Relaxed point defects in HfO2 (Pnma)

Each is one defect in a periodic cell, named by the atoms that it adds and removes. Nearby atoms may have rearranged, and its site needn't be the most stable one. Unless it was free, the lattice is the bulk crystal's, which may come from another functional.

W in place of one Hf atom (Hf31O64W, charge -1, atomic moments summing to 2.8 μB), loosely relaxed in r2SCAN:
96
Lattice="5.541 -6.6335 6.4679 -5.541 -6.6335 6.4679 5.541 -6.6335 -6.4679" pbc="T T T"
O 5.572 -7.584 -4.167
Hf 4.123 -9.118 -3.936
Hf 4.205 -5.802 -3.935
O 7.531 -9.123 -3.72
O 3.522 -7.468 -2.71
O 5.376 -9.21 -2.161
O 2.646 -9.147 -1.013
O 2.638 -5.804 -1.007
Hf 4.219 -10.743 -0.757
Hf 4.145 -7.467 -0.682
O 0.785 -10.815 -0.454
O 6.323 -10.781 -0.484
O 0.778 -7.468 -0.484
O 0.778 -4.137 -0.485
O 4.754 -12.437 0.436
O 10.145 -12.437 0.504
O 4.786 -9.113 0.498
O 4.76 -5.804 0.494
W 1.738 -12.436 0.589
Hf 6.906 -12.435 0.715
Hf 1.348 -9.151 0.707
Hf 6.925 -9.111 0.689
Hf 1.359 -5.802 0.713
Hf 1.349 -2.454 0.708
O 8.389 -14.162 1.018
O 2.973 -14.136 1.045
O 2.973 -10.736 1.045
O 8.389 -10.712 1.017
O 2.896 -7.473 1.04
O 2.896 -4.134 1.039
O 5.666 -14.049 2.2
O 5.666 -10.823 2.199
O 5.655 -7.458 2.212
O 0.128 -7.446 2.198
O 0.129 -4.16 2.197
O 0.031 -10.656 2.302
Hf 4.136 -15.753 2.529
Hf 4.123 -12.436 2.497
Hf -1.418 -9.122 2.533
Hf 4.135 -9.121 2.527
Hf -1.4 -5.802 2.522
Hf 4.148 -5.801 2.539
O 7.511 -15.758 2.749
O 1.931 -12.437 2.747
O 7.578 -12.437 2.735
O 1.989 -9.116 2.748
O 7.511 -9.115 2.748
O 2.006 -5.803 2.74
O 3.537 -14.082 3.709
O 3.537 -10.791 3.709
O -2.008 -7.462 3.686
O 3.557 -7.463 3.735
O -2.008 -4.143 3.685
O -2.019 -10.772 3.759
Hf 1.385 -14.101 3.929
Hf 6.934 -14.091 3.929
Hf 1.384 -10.772 3.93
Hf 6.933 -10.783 3.927
Hf 1.416 -7.451 3.946
Hf 1.415 -4.154 3.945
O 5.417 -15.738 4.264
O -0.123 -12.437 4.26
O 5.421 -12.436 4.266
O 5.417 -9.134 4.263
O -0.166 -9.029 4.308
O -0.133 -5.803 4.258
O -2.887 -5.8 5.251
O 2.627 -15.733 5.411
O 2.647 -12.436 5.435
O 2.627 -9.138 5.41
O 2.588 -5.804 5.405
O -2.894 -9.092 5.456
Hf 4.165 -14.1 5.744
Hf 4.165 -10.773 5.744
Hf -1.322 -7.497 5.712
Hf 4.165 -17.439 5.806
Hf -1.396 -10.772 5.787
Hf 4.165 -7.434 5.805
O 0.753 -14.089 5.957
O 0.752 -10.784 5.957
O 0.782 -7.458 5.986
O -4.755 -7.424 6.014
O 4.757 -15.751 6.938
O 4.755 -12.437 6.945
O 4.757 -9.121 6.937
O -0.755 -9.126 6.967
Hf 1.369 -12.435 7.142
Hf 1.385 -9.13 7.157
O 2.881 -14.104 7.473
O 2.882 -10.767 7.472
O 0.114 -10.781 8.682
O 1.987 -12.436 9.165
O -1.984 -10.776 10.205
Hf 1.397 -14.077 10.411
Hf 1.398 -10.795 10.412
O -0.119 -12.437 10.726

W in place of one Hf atom (Hf83O168W, charge +2), relaxed in r2SCAN:
252
Lattice="-11.082 6.6335 6.4679 5.541 3.3168 12.9358 11.082 9.9503 0" pbc="T T T"
Hf 6.929 7.46 0.698
O 8.474 9.13 1.036
O 0.264 2.339 2.126
O 5.684 5.796 2.21
O 5.687 9.126 2.21
Hf -1.406 4.176 2.525
Hf 4.165 7.483 2.54
Hf 9.71 10.782 2.539
Hf 4.211 4.18 2.59
O 2.06 4.12 2.696
O 2.019 7.465 2.743
O 7.555 7.463 2.743
O 7.557 10.785 2.751
O -1.946 2.497 3.698
O -1.968 5.799 3.73
O 3.563 5.816 3.733
O 3.564 9.13 3.729
O 9.135 9.117 3.701
O 3.552 12.453 3.748
Hf 1.446 2.487 3.949
Hf -4.13 5.806 3.933
Hf 1.414 5.795 3.913
Hf 6.965 5.809 3.944
Hf 1.414 9.123 3.932
Hf 6.958 9.127 3.935
Hf 6.955 12.441 3.943
O -0.055 4.092 4.182
O -5.659 4.168 4.272
O -0.096 7.461 4.254
O 5.445 7.464 4.259
O -0.102 10.786 4.265
O 5.442 10.789 4.269
O 11.003 10.78 4.254
O -2.876 4.132 5.431
O 2.661 4.125 5.416
O -2.872 7.46 5.436
O 2.671 7.463 5.442
O 8.214 7.47 5.434
O 2.675 10.779 5.446
O 8.203 10.791 5.423
O -2.871 10.795 5.452
O 2.65 14.146 5.462
Hf -6.89 5.813 5.745
Hf -1.366 5.814 5.782
Hf 4.184 5.814 5.776
Hf -1.353 9.131 5.772
Hf 4.182 9.125 5.775
Hf 9.73 9.121 5.769
Hf -1.359 12.44 5.781
Hf 4.169 12.44 5.79
Hf 9.725 12.435 5.767
O 0.784 2.488 5.978
O -4.747 5.798 5.975
O 0.781 5.792 5.95
O 6.337 5.813 5.982
O -4.744 9.129 5.974
O 0.791 9.121 5.972
O 6.334 9.125 5.98
O 0.791 12.445 5.971
O 6.307 12.461 5.991
O 0.794 15.85 6.028
O -0.76 4.145 6.948
O -6.284 7.464 6.941
O 4.781 4.145 6.951
O -0.756 7.465 6.958
O 4.783 7.464 6.964
O -6.358 10.734 6.99
O -0.751 10.783 6.965
O 4.793 10.777 6.976
O 10.318 10.775 6.961
O -0.729 14.118 6.974
O 4.722 14.142 6.994
Hf 1.388 4.144 7.154
W -9.718 7.462 7.236
Hf -4.133 7.464 7.16
Hf 1.395 7.459 7.154
Hf 6.933 7.469 7.168
Hf -4.152 10.768 7.178
Hf 1.4 10.777 7.166
Hf 6.94 10.79 7.161
Hf 12.467 10.78 7.163
Hf 1.395 14.095 7.165
Hf 6.928 14.105 7.174
O -8.282 8.932 7.436
O 2.799 15.944 7.438
O 2.906 2.479 7.487
O -2.638 5.799 7.491
O 2.9 5.793 7.484
O -2.632 9.125 7.492
O 2.908 9.119 7.497
O 8.448 9.119 7.494
O 2.892 12.423 7.486
O 8.44 12.441 7.489
O -2.62 12.454 7.51
O 0.263 15.9 8.596
O -5.394 5.805 8.68
O 0.131 5.8 8.664
O 5.666 5.799 8.674
O -5.389 9.124 8.676
O 0.14 9.122 8.675
O 5.669 9.093 8.697
O 11.204 9.107 8.687
O 0.153 12.445 8.666
O 5.678 12.446 8.684
O 11.206 12.427 8.67
Hf 4.148 4.141 8.993
Hf 4.161 7.446 9.009
Hf -6.873 7.462 8.993
Hf -1.368 7.46 9.007
Hf -1.364 10.771 9.007
Hf 4.166 10.759 9.014
Hf 9.701 10.766 9.01
Hf -1.402 14.07 8.993
Hf 9.701 14.089 9.002
Hf 4.212 14.062 9.064
O 2 4.139 9.2
O -9.027 7.463 9.174
O -3.512 7.463 9.207
O 2.013 7.461 9.202
O 7.551 7.451 9.215
O -3.513 10.783 9.217
O 2.026 10.775 9.215
O 7.552 10.772 9.207
O 13.084 10.77 9.207
O 2.061 14.124 9.168
O 7.557 14.095 9.216
O -1.97 5.802 10.199
O 3.537 5.794 10.186
O -7.494 9.114 10.183
O -1.967 9.119 10.201
O 3.571 9.103 10.209
O 9.089 9.106 10.212
O -1.96 12.445 10.199
O 3.561 12.425 10.211
O 9.105 12.432 10.197
O 14.615 12.438 10.189
O 3.587 15.763 10.187
Hf -4.109 5.81 10.411
Hf 1.396 5.801 10.383
Hf 6.943 5.787 10.396
Hf -4.107 9.116 10.407
Hf 1.417 9.121 10.398
Hf 6.949 9.116 10.399
Hf 1.416 12.448 10.381
Hf 6.967 12.429 10.411
Hf 12.474 12.431 10.385
Hf 1.447 15.76 10.418
O 5.418 4.142 10.717
O -5.618 7.466 10.728
O -0.092 7.458 10.73
O -5.622 10.79 10.749
O -0.087 10.782 10.723
O 5.444 10.777 10.731
O 10.979 10.768 10.736
O 10.981 14.09 10.727
O -0.052 14.152 10.652
O 5.438 7.391 10.774
O 5.456 14.09 10.756
O 2.712 4.143 11.942
O 8.191 7.412 11.927
O -2.868 7.463 11.912
O 2.689 7.452 11.927
O -2.868 10.785 11.909
O 2.682 10.767 11.924
O 8.211 10.785 11.908
O 2.668 14.117 11.894
O 8.216 14.098 11.915
O 2.642 17.414 11.868
Hf -1.352 5.8 12.248
Hf 4.169 5.806 12.217
Hf -6.888 9.119 12.238
Hf -1.348 9.115 12.243
Hf 9.728 12.441 12.245
Hf 15.251 12.432 12.217
Hf 4.195 15.754 12.244
Hf 4.184 9.116 12.252
Hf 9.712 9.119 12.253
Hf -1.36 12.427 12.251
Hf 4.188 12.433 12.253
O 0.804 5.795 12.444
O -4.742 9.121 12.448
O 0.803 9.115 12.447
O 6.33 9.113 12.438
O 11.884 12.44 12.444
O 0.791 12.451 12.422
O 0.786 15.753 12.449
O 6.336 5.706 12.494
O 11.854 9.1 12.464
O 6.334 12.435 12.451
O 6.339 15.756 12.454
O 4.839 4.144 13.427
O 4.815 7.438 13.444
O -0.748 7.46 13.431
O -0.742 10.778 13.42
O 4.788 10.778 13.438
O 10.329 10.78 13.433
O -0.755 14.094 13.419
O 4.788 14.102 13.439
O 10.332 14.099 13.439
O 4.778 17.414 13.421
Hf -4.148 7.464 13.641
Hf 1.391 7.455 13.632
Hf 6.936 7.46 13.631
Hf -4.152 10.782 13.629
Hf 1.401 10.783 13.626
Hf 6.94 10.777 13.635
Hf 1.395 14.101 13.632
Hf 6.942 14.093 13.635
Hf 12.481 14.092 13.645
O 8.434 9.136 13.948
O 2.934 5.792 13.973
O -2.619 9.126 13.969
O 2.925 9.098 13.98
O -2.623 12.434 13.969
O 2.9 12.445 13.958
O 8.453 12.439 13.968
O 2.905 15.765 13.956
O 8.454 15.764 13.975
O -5.416 9.119 15.14
O 5.69 9.115 15.134
O 0.133 12.437 15.144
O 5.678 12.445 15.148
O 0.129 9.127 15.152
O 5.667 15.786 15.164
O 11.218 15.766 15.158
Hf -1.382 7.471 15.477
Hf -1.38 10.777 15.453
Hf 4.174 10.791 15.48
Hf -1.382 14.088 15.471
Hf 4.166 14.108 15.483
Hf 9.707 14.111 15.483
Hf 4.154 17.423 15.473
O 2.007 7.464 15.682
O -3.537 10.778 15.667
O 2.017 10.778 15.677
O 2.014 14.102 15.682
O 7.554 14.106 15.681
O 7.551 17.426 15.688
O -1.993 9.146 16.671
O -1.992 12.413 16.667
O 3.561 12.445 16.667
O 3.565 15.769 16.674
Hf -4.14 9.137 16.866
Hf 1.417 12.439 16.863
Hf 1.408 15.75 16.877
Hf 6.95 15.76 16.868
O -0.124 10.782 17.213
O -0.119 14.076 17.207
O 5.433 17.482 17.243
O -2.974 10.779 18.391
O 2.672 17.407 18.394
Hf -1.347 12.429 18.677

W in place of one Hf atom (Hf83O168W, charge +1, atomic moments summing to 1 μB), relaxed in r2SCAN:
252
Lattice="-11.082 6.6335 6.4679 5.541 3.3168 12.9358 11.082 9.9503 0" pbc="T T T"
O -0.614 0.825 0.541
Hf 6.932 7.464 0.689
O 8.481 9.151 1.035
O 0.129 2.565 2.209
O 5.669 5.794 2.205
O 5.677 9.13 2.2
Hf -1.378 4.137 2.527
Hf 4.161 7.472 2.533
Hf 9.722 10.746 2.54
Hf 4.189 4.155 2.564
O 2.053 4.139 2.705
O 2.015 7.466 2.736
O 7.544 7.464 2.731
O 7.565 10.779 2.748
O -1.971 2.481 3.727
O -1.975 5.8 3.718
O 3.563 5.81 3.726
O 3.559 9.126 3.722
O 3.556 12.445 3.726
O 9.078 9.112 3.761
Hf 1.392 2.49 3.912
Hf -4.12 5.798 3.916
Hf 1.415 5.802 3.922
Hf 6.953 5.805 3.928
Hf 1.411 9.124 3.923
Hf 6.942 9.122 3.93
Hf 6.957 12.433 3.936
O -0.084 4.159 4.248
O -0.098 7.455 4.245
O 10.994 10.781 4.233
O -5.66 4.167 4.26
O 5.436 7.466 4.254
O -0.107 10.786 4.253
O 5.437 10.785 4.259
O -2.876 4.139 5.433
O 2.66 4.135 5.418
O 8.198 7.445 5.445
O -2.874 7.464 5.429
O 2.665 7.462 5.436
O -2.877 10.79 5.432
O 2.663 10.782 5.435
O 8.194 10.798 5.449
O 2.655 14.113 5.442
Hf -6.867 5.79 5.724
Hf -1.357 5.804 5.762
Hf 4.174 5.803 5.772
Hf -1.361 9.125 5.764
Hf 4.177 9.122 5.767
Hf 9.699 9.111 5.786
Hf -1.364 12.437 5.764
Hf 4.165 12.438 5.774
Hf 9.709 12.439 5.774
O 0.775 2.485 5.961
O -4.739 5.796 5.962
O 0.79 5.804 5.968
O 6.32 5.797 5.965
O -4.736 9.131 5.963
O 0.784 9.123 5.965
O 6.326 9.121 5.975
O 0.786 12.446 5.97
O 6.309 12.454 5.979
O 0.814 15.809 5.988
O 4.773 4.135 6.948
O -6.284 7.466 6.909
O -0.761 7.464 6.95
O -0.758 14.099 6.939
O -0.76 4.147 6.954
W -9.592 7.537 7.045
O 4.777 7.461 6.954
O -6.33 10.757 6.972
O -0.762 10.781 6.954
O 4.78 10.78 6.96
O 10.314 10.776 6.959
O 4.748 14.121 6.97
Hf 12.464 10.777 7.147
Hf 1.385 4.14 7.152
Hf -4.143 7.462 7.153
Hf 1.387 7.465 7.154
Hf 6.923 7.456 7.156
Hf -4.15 10.78 7.162
Hf 1.387 10.785 7.16
Hf 6.923 10.786 7.162
Hf 1.37 14.114 7.161
Hf 6.927 14.101 7.166
O -8.207 8.987 7.449
O 2.861 15.881 7.416
O 2.893 2.481 7.478
O -2.638 5.803 7.486
O 2.901 5.795 7.488
O -2.637 9.124 7.486
O 2.902 9.121 7.489
O 8.437 9.115 7.497
O -2.64 12.439 7.489
O 2.895 12.432 7.487
O 8.436 12.45 7.497
O -5.417 5.811 8.661
O 0.128 5.804 8.666
O 5.665 5.805 8.657
O -5.416 9.107 8.663
O 0.129 9.119 8.668
O 5.666 9.116 8.677
O 11.2 9.111 8.685
O 0.128 12.433 8.668
O 5.669 12.444 8.675
O 11.207 12.432 8.668
O 0.039 15.623 8.761
Hf 4.148 4.143 8.99
Hf -6.938 7.453 8.954
Hf -1.381 7.459 8.996
Hf 4.152 7.46 8.995
Hf -1.385 10.772 8.998
Hf 4.153 10.772 9
Hf 9.699 10.776 9.006
Hf -1.385 14.08 9.009
Hf 4.173 14.078 9.026
Hf 9.696 14.096 8.998
O -9.168 7.439 9.078
O 2.003 4.14 9.205
O -3.53 7.46 9.197
O 2.006 7.464 9.198
O 7.547 7.462 9.2
O -3.54 10.771 9.203
O 2.01 10.776 9.204
O 7.549 10.781 9.205
O 13.084 10.772 9.198
O 2.027 14.102 9.176
O 7.542 14.102 9.21
O -1.984 5.803 10.188
O 3.545 5.801 10.183
O -7.551 9.085 10.158
O -1.985 9.116 10.187
O 3.556 9.113 10.193
O 9.087 9.115 10.202
O -1.998 12.42 10.195
O 3.554 12.431 10.196
O 9.097 12.439 10.19
O 14.63 12.437 10.187
O 3.523 15.776 10.155
Hf -4.135 5.813 10.394
Hf 1.396 5.809 10.381
Hf 6.935 5.809 10.359
Hf -4.134 9.108 10.392
Hf 1.404 9.12 10.391
Hf 6.94 9.126 10.39
Hf 1.402 12.432 10.394
Hf 6.955 12.439 10.399
Hf 12.484 12.428 10.385
Hf 1.37 15.731 10.382
O 5.423 4.15 10.72
O 5.437 7.435 10.73
O -5.661 7.455 10.711
O -0.105 7.457 10.723
O -5.656 10.757 10.732
O -0.105 10.777 10.723
O 5.434 10.777 10.722
O 10.975 10.779 10.729
O 5.42 14.112 10.731
O 10.977 14.093 10.724
O -0.112 14.035 10.756
O 2.731 4.145 11.947
O 8.199 7.441 11.93
O -2.88 7.459 11.899
O 2.671 7.45 11.907
O -2.881 10.768 11.904
O 2.667 10.774 11.908
O 8.206 10.793 11.903
O 2.658 14.102 11.89
O 8.206 14.097 11.905
O 2.644 17.413 11.878
Hf -1.359 5.8 12.231
Hf 4.164 5.802 12.225
Hf -6.912 9.11 12.216
Hf -1.364 9.115 12.229
Hf 4.173 9.127 12.233
Hf 9.705 9.127 12.243
Hf -1.354 12.434 12.228
Hf 4.175 12.44 12.242
Hf 9.726 12.446 12.235
Hf 15.272 12.443 12.233
Hf 4.168 15.759 12.212
O 0.803 5.793 12.436
O 6.329 5.773 12.443
O -4.76 9.109 12.432
O 0.791 9.112 12.436
O 6.326 9.129 12.432
O 11.854 9.113 12.444
O 0.797 12.426 12.449
O 6.321 12.445 12.434
O 11.886 12.448 12.438
O 0.766 15.75 12.431
O 6.323 15.757 12.435
O -0.755 7.456 13.42
O 4.785 7.463 13.403
O -0.756 10.772 13.415
O 4.782 10.781 13.428
O 10.329 10.786 13.425
O -0.761 14.088 13.431
O 4.777 14.106 13.423
O 10.328 14.1 13.426
O 4.766 17.409 13.414
Hf -4.16 7.457 13.624
Hf 1.39 7.456 13.626
Hf 6.907 7.498 13.64
Hf -4.157 10.77 13.614
Hf 1.391 10.771 13.627
Hf 6.933 10.794 13.629
Hf 1.388 14.094 13.622
Hf 6.93 14.101 13.626
Hf 12.484 14.096 13.646
O 8.433 9.143 13.948
O 2.889 15.757 13.941
O 2.934 5.782 13.965
O -2.636 9.114 13.956
O 2.907 9.112 13.96
O -2.635 12.426 13.959
O 2.905 12.443 13.961
O 8.446 12.443 13.957
O 8.445 15.758 13.956
O -5.417 9.116 15.128
O 0.136 9.123 15.136
O 5.694 9.104 15.121
O 0.13 12.43 15.142
O 5.678 12.442 15.134
O 5.668 15.77 15.145
O 11.22 15.756 15.144
Hf -1.386 10.779 15.444
Hf -1.383 7.463 15.46
Hf 4.166 10.779 15.468
Hf -1.387 14.093 15.465
Hf 4.16 14.102 15.465
Hf 9.702 14.102 15.468
Hf 4.152 17.417 15.461
O 2.01 7.453 15.672
O -3.543 10.776 15.659
O 2.015 10.776 15.671
O 2.006 14.1 15.673
O 7.551 14.103 15.671
O 7.549 17.411 15.669
O -1.993 9.13 16.645
O -2.002 12.427 16.65
O 3.563 12.44 16.654
O 3.557 15.764 16.656
Hf -4.139 9.115 16.838
Hf 1.421 12.435 16.851
Hf 1.406 15.752 16.866
Hf 6.949 15.755 16.864
O -0.123 10.782 17.194
O -0.126 14.069 17.204
O 5.438 17.448 17.207
O -2.918 10.77 18.338
O 2.663 17.417 18.376
Hf -1.317 12.457 18.654

Ru in place of one Hf atom (Hf31O64Ru, charge -2), loosely relaxed in r2SCAN:
96
Lattice="5.541 -6.6335 6.4679 -5.541 -6.6335 6.4679 5.541 -6.6335 -6.4679" pbc="T T T"
O 5.57 -7.426 -4.152
Hf 4.175 -5.756 -3.961
Hf 4.141 -9.129 -3.898
O 7.486 -9.122 -3.717
O 3.541 -7.452 -2.724
O 5.413 -9.124 -2.189
O 2.692 -9.113 -0.998
O 2.656 -5.832 -0.996
Hf 4.167 -7.458 -0.698
O 0.671 -1.019 -0.701
Hf 4.135 -10.78 -0.631
O 0.747 -10.671 -0.573
O 6.313 -10.796 -0.49
O 0.793 -7.495 -0.471
O 0.78 -4.178 -0.509
O 10.366 -12.479 0.485
O 4.744 -12.445 0.483
O 4.854 -9.078 0.471
O 4.787 -5.79 0.492
Hf 1.427 -2.537 0.647
Hf 6.889 -12.442 0.746
Hf 1.369 -9.231 0.696
Hf 6.943 -9.116 0.662
Hf 1.376 -5.85 0.708
Ru 1.299 -13.174 0.848
O 8.459 -10.834 1.027
O 2.911 -4.161 1.04
O 3.079 -14.254 1.125
O 8.425 -14.1 1.054
O 3.06 -10.564 1.148
O 2.929 -7.475 1.061
O 5.715 -14.075 2.165
O 5.687 -10.854 2.154
O 0.102 -7.425 2.22
O 5.655 -7.427 2.203
O 0.094 -4.184 2.247
O 0.032 -10.642 2.275
Hf 4.123 -15.732 2.501
Hf 4.06 -12.417 2.479
Hf -1.401 -9.097 2.544
Hf 4.102 -9.128 2.477
Hf -1.391 -5.796 2.534
Hf 4.147 -5.789 2.534
O 1.953 -12.417 2.74
O 7.523 -9.124 2.707
O 7.554 -15.762 2.764
O 7.56 -12.44 2.76
O 1.955 -9.085 2.786
O 2.004 -5.799 2.753
O 3.515 -14.078 3.707
O -2.035 -10.757 3.744
O 3.503 -10.788 3.721
O 3.561 -7.465 3.733
O -2.031 -7.443 3.713
O -2.014 -4.179 3.787
Hf 1.399 -14.078 3.939
Hf 6.936 -14.088 3.929
Hf 1.37 -10.762 3.899
Hf 6.902 -10.791 3.897
Hf 1.394 -7.438 3.957
Hf 1.393 -4.14 3.954
O 5.395 -15.648 4.214
O 5.394 -12.46 4.246
O 5.393 -9.262 4.176
O -0.149 -12.371 4.279
O -0.164 -9.052 4.311
O -0.119 -5.837 4.272
O 2.641 -15.752 5.431
O 2.678 -12.444 5.449
O -2.832 -9.132 5.463
O 2.672 -9.109 5.471
O 2.651 -5.825 5.451
O -2.931 -5.921 5.558
Hf 4.189 -14.101 5.739
Hf -1.351 -10.782 5.75
Hf 4.174 -10.778 5.747
Hf -1.367 -7.468 5.748
Hf 4.222 -17.454 5.786
Hf 4.121 -7.473 5.792
O 0.788 -14.063 5.955
O 0.808 -10.772 5.96
O 0.79 -7.454 5.998
O 4.781 -12.442 6.945
O -0.725 -9.153 6.949
O 4.729 -15.743 6.959
O 4.777 -9.134 7.013
Hf 1.392 -12.423 7.161
Hf 1.378 -9.116 7.19
O 2.887 -14.078 7.488
O 2.905 -10.791 7.503
O 0.124 -10.752 8.677
O 1.995 -12.413 9.204
O -2 -10.758 10.202
Hf 1.386 -14.071 10.347
Hf 1.375 -10.776 10.425
O -0.128 -12.384 10.706

Ru in place of one Hf atom (Hf31O64Ru), loosely relaxed in r2SCAN:
96
Lattice="5.541 -6.6335 6.4679 -5.541 -6.6335 6.4679 5.541 -6.6335 -6.4679" pbc="T T T"
O 5.567 -7.616 -4.142
Hf 4.13 -9.118 -3.928
Hf 4.2 -5.803 -3.911
O 7.547 -9.11 -3.74
O 3.523 -7.474 -2.689
O 5.389 -9.246 -2.159
O 2.653 -9.142 -1.003
O 2.638 -5.803 -0.991
Hf 4.231 -10.763 -0.754
Hf 4.129 -7.465 -0.666
O 0.789 -10.793 -0.514
O 6.378 -10.798 -0.479
O 0.777 -7.466 -0.48
O 0.778 -4.141 -0.48
O 4.786 -12.437 0.438
Ru 1.558 -12.436 0.479
O 4.76 -9.15 0.508
O 4.772 -5.804 0.504
Hf 6.936 -12.436 0.745
Hf 1.358 -9.155 0.701
Hf 6.923 -9.121 0.683
Hf 1.348 -5.804 0.723
Hf 1.36 -2.452 0.698
O 2.901 -14.005 0.986
O 2.9 -10.866 0.988
O 8.492 -14.073 1.063
O 8.491 -10.802 1.062
O 2.891 -7.458 1.054
O 2.893 -4.151 1.056
O 5.659 -14.068 2.206
O 5.659 -10.81 2.203
O 5.641 -7.482 2.21
O 0.125 -7.427 2.201
O 0.127 -4.182 2.2
O 0.028 -10.621 2.323
Hf 4.07 -12.437 2.453
Hf -1.411 -9.12 2.541
Hf -1.407 -5.805 2.511
Hf 4.136 -5.803 2.541
Hf 4.158 -15.756 2.556
Hf 4.157 -9.115 2.556
O 7.517 -15.738 2.735
O 1.863 -12.437 2.671
O 2.007 -9.129 2.729
O 7.515 -9.136 2.732
O 7.566 -12.438 2.767
O 2.001 -5.804 2.778
O 3.511 -14.07 3.695
O 3.512 -10.804 3.692
O 3.548 -7.463 3.744
O -2.03 -7.445 3.7
O -2.027 -4.162 3.698
O -2.019 -10.766 3.778
Hf 1.365 -14.09 3.911
Hf 6.927 -14.076 3.941
Hf 1.366 -10.783 3.913
Hf 6.926 -10.799 3.939
Hf 1.401 -7.476 3.923
Hf 1.403 -4.131 3.922
O 5.408 -15.736 4.277
O -0.128 -12.435 4.269
O 5.394 -12.436 4.263
O 5.408 -9.141 4.276
O -0.153 -8.996 4.311
O -0.147 -5.805 4.282
O -2.898 -5.801 5.337
O 2.663 -15.753 5.439
O 2.616 -12.433 5.411
O 2.664 -9.122 5.441
O -2.886 -9.101 5.468
O 2.763 -5.803 5.529
Hf 4.166 -14.096 5.74
Hf 4.165 -10.778 5.739
Hf -1.309 -7.479 5.713
Hf 4.189 -17.43 5.794
Hf -1.411 -10.774 5.801
Hf 4.187 -7.445 5.796
O 0.744 -14.116 5.96
O 0.744 -10.757 5.963
O -4.752 -7.447 5.951
O 0.838 -7.442 5.99
O 4.773 -15.748 6.948
O 4.743 -12.437 6.937
O 4.775 -9.125 6.948
O -0.781 -9.09 6.977
O 4.958 -19.07 7.058
Hf 1.369 -12.436 7.123
Hf 1.381 -9.119 7.153
O 2.877 -14.098 7.472
O 2.879 -10.775 7.475
O 0.104 -10.756 8.676
O 1.968 -12.436 9.171
O -1.993 -10.777 10.21
Hf 1.388 -14.099 10.365
Hf 1.391 -10.774 10.37
O -0.122 -12.435 10.721

Ru in place of one Hf atom (Hf31O64Ru, charge +2, atomic moments summing to 1.9 μB), loosely relaxed in r2SCAN:
96
Lattice="5.541 -6.6335 6.4679 -5.541 -6.6335 6.4679 5.541 -6.6335 -6.4679" pbc="T T T"
O 5.586 -7.606 -4.153
Hf 4.13 -9.118 -3.934
Hf 4.211 -5.804 -3.871
O 7.575 -9.092 -3.771
O 3.541 -7.479 -2.675
O 5.397 -9.255 -2.172
O 2.642 -9.171 -0.979
O 2.632 -5.794 -1.011
Hf 4.267 -10.767 -0.785
Hf 4.113 -7.477 -0.643
O 0.798 -10.837 -0.47
O 6.395 -10.796 -0.49
O 0.772 -7.457 -0.494
O 6.257 -7.505 -0.491
O 0.767 -4.149 -0.49
O 4.806 -12.437 0.434
Ru 1.537 -12.44 0.54
O 4.713 -9.191 0.531
O 4.763 -5.805 0.502
Hf 6.967 -12.436 0.733
Hf 1.338 -9.093 0.706
Hf 6.918 -9.126 0.693
Hf 1.347 -5.8 0.716
Hf 1.34 -2.51 0.705
O 2.844 -13.884 0.938
O 2.843 -11.008 0.938
O 2.866 -7.431 1.045
O 8.503 -14.085 1.059
O 8.504 -10.786 1.056
O 2.872 -4.166 1.051
O 5.667 -14.078 2.218
O 5.669 -10.794 2.222
O 5.641 -7.49 2.204
O 0.135 -7.447 2.177
O 0.129 -4.165 2.179
O 0.052 -10.632 2.308
Hf 4.145 -12.436 2.484
Hf -1.407 -9.125 2.532
Hf -1.42 -5.803 2.49
Hf 4.127 -5.802 2.537
Hf 4.186 -15.781 2.595
O 1.871 -12.439 2.617
Hf 4.194 -9.097 2.6
O 7.522 -15.739 2.742
O 2.043 -9.149 2.693
O 7.524 -9.134 2.743
O 7.584 -12.436 2.762
O 1.99 -5.804 2.779
O 3.522 -14.063 3.68
O 3.521 -10.813 3.684
O 3.538 -7.452 3.741
O -2.024 -7.432 3.702
O -2.029 -4.177 3.701
O -1.994 -10.761 3.788
Hf 1.37 -14.108 3.937
Hf 6.945 -14.071 3.941
Hf 1.368 -10.765 3.934
Hf 6.951 -10.801 3.948
Hf 1.401 -7.485 3.897
Hf 1.398 -4.125 3.896
O 5.416 -15.784 4.312
O -0.074 -12.437 4.256
O 5.414 -12.439 4.256
O 5.418 -9.089 4.316
O -0.136 -8.991 4.293
O -0.152 -5.802 4.274
O 2.657 -15.731 5.424
O 2.579 -12.439 5.381
O 2.657 -9.141 5.423
O -2.946 -5.807 5.351
O -2.904 -9.079 5.48
O 2.799 -5.803 5.552
Hf 4.156 -14.095 5.741
Hf 4.159 -10.779 5.743
Hf -1.273 -7.472 5.685
Hf 4.171 -17.409 5.776
Hf -1.426 -10.766 5.823
Hf 4.17 -7.464 5.777
O 0.72 -10.738 5.976
O -4.745 -7.404 5.996
O 0.855 -7.443 5.978
O 4.777 -15.749 6.936
O 4.731 -12.439 6.928
O 4.777 -9.121 6.94
O -0.825 -9.051 6.995
O 4.974 -19.071 7.065
Hf 1.354 -12.439 7.117
Hf 1.376 -9.116 7.159
O 2.874 -14.097 7.469
O 2.876 -10.776 7.468
O 0.1 -10.75 8.67
O 1.964 -12.438 9.165
O -2.005 -10.788 10.21
Hf 1.395 -14.098 10.357
Hf 1.391 -10.777 10.356
O -0.119 -12.435 10.725
